Relaxed structures from a DFT study of Ta on Mo's site in free-standing monolayer 2H-MoTe2

They can include metastable forms and reference structures, such as a clean host or a free molecule. Learned potentials proposed many of the starting structures, and made any amorphous part.

A slab (Mo35TaTe72, charge -1), relaxed in rev-vdW-DF2:
108
Lattice="21.2289 0 0 -10.6145 18.3848 0 0 0 20" pbc="T T F"
Te 3.533 2.039 8.199
Te 7.075 2.04 8.192
Te 10.614 2.041 8.191
Te 14.154 2.041 8.19
Te 17.696 2.04 8.197
Te 0.001 2.082 8.17
Te -1.771 5.119 8.187
Te 1.772 5.118 8.187
Te 5.304 5.107 8.192
Te 8.844 5.106 8.191
Te 12.385 5.106 8.19
Te 15.925 5.107 8.191
Te -3.537 8.176 8.187
Te 0 8.175 8.189
Te 3.537 8.175 8.186
Te 7.075 8.172 8.189
Te 10.615 8.172 8.191
Te 14.155 8.172 8.191
Te -5.303 11.234 8.189
Te -1.768 11.236 8.187
Te 1.767 11.236 8.185
Te 5.303 11.234 8.186
Te 8.844 11.237 8.19
Te 12.386 11.238 8.191
Te -7.067 14.291 8.188
Te -3.535 14.297 8.189
Te -0.001 14.297 8.186
Te 3.534 14.297 8.186
Te 7.068 14.291 8.185
Te 10.616 14.305 8.198
Te -8.811 17.344 8.17
Te 8.812 17.344 8.168
Te -5.296 17.36 8.19
Te -1.766 17.36 8.187
Te 1.765 17.36 8.186
Te 5.296 17.36 8.185
Ta 0 -0.001 10
Mo -1.776 3.092 9.999
Mo 1.777 3.092 10.001
Mo 5.309 3.065 10
Mo 8.846 3.063 9.999
Mo 12.384 3.063 9.998
Mo 15.92 3.065 9.998
Mo -3.538 6.14 9.999
Mo 0 6.138 9.999
Mo 3.537 6.14 9.999
Mo 7.075 6.13 9.998
Mo 10.615 6.128 9.998
Mo 14.154 6.13 9.998
Mo -5.304 9.194 9.999
Mo -1.769 9.198 9.998
Mo 1.769 9.197 9.997
Mo 5.303 9.194 9.997
Mo 8.843 9.193 9.998
Mo 12.386 9.193 9.999
Mo -7.067 12.252 10
Mo -3.533 12.254 9.999
Mo 0 12.256 9.996
Mo 3.533 12.255 9.995
Mo 7.066 12.251 9.997
Mo 10.614 12.254 9.999
Mo -8.824 15.301 10.001
Mo -5.298 15.315 10
Mo -1.765 15.318 9.998
Mo 1.765 15.318 9.996
Mo 5.298 15.315 9.996
Mo 8.824 15.301 9.998
Mo -7.049 18.378 10.001
Mo -3.527 18.379 10
Mo 0 18.38 9.998
Mo 3.528 18.379 9.997
Mo 7.049 18.377 9.998
Te 3.534 2.041 11.803
Te 7.076 2.04 11.808
Te 10.615 2.04 11.806
Te 14.154 2.04 11.805
Te 17.695 2.04 11.8
Te 0 2.082 11.831
Te -1.772 5.119 11.811
Te 1.771 5.12 11.811
Te 5.305 5.108 11.806
Te 8.845 5.107 11.806
Te 12.385 5.106 11.806
Te 15.924 5.107 11.806
Te -3.536 8.176 11.809
Te 0.001 8.177 11.807
Te 3.537 8.177 11.808
Te 7.074 8.173 11.806
Te 10.614 8.172 11.806
Te 14.155 8.172 11.807
Te -5.302 11.234 11.809
Te -1.766 11.236 11.808
Te 1.767 11.237 11.807
Te 5.302 11.234 11.807
Te 8.843 11.237 11.806
Te 12.385 11.237 11.807
Te -7.067 14.291 11.813
Te -3.533 14.296 11.809
Te 0.001 14.297 11.807
Te 3.534 14.296 11.805
Te 7.066 14.291 11.809
Te 10.614 14.305 11.8
Te -8.812 17.344 11.832
Te 8.81 17.344 11.83
Te -5.295 17.359 11.812
Te -1.764 17.359 11.81
Te 1.766 17.359 11.807
Te 5.295 17.359 11.808
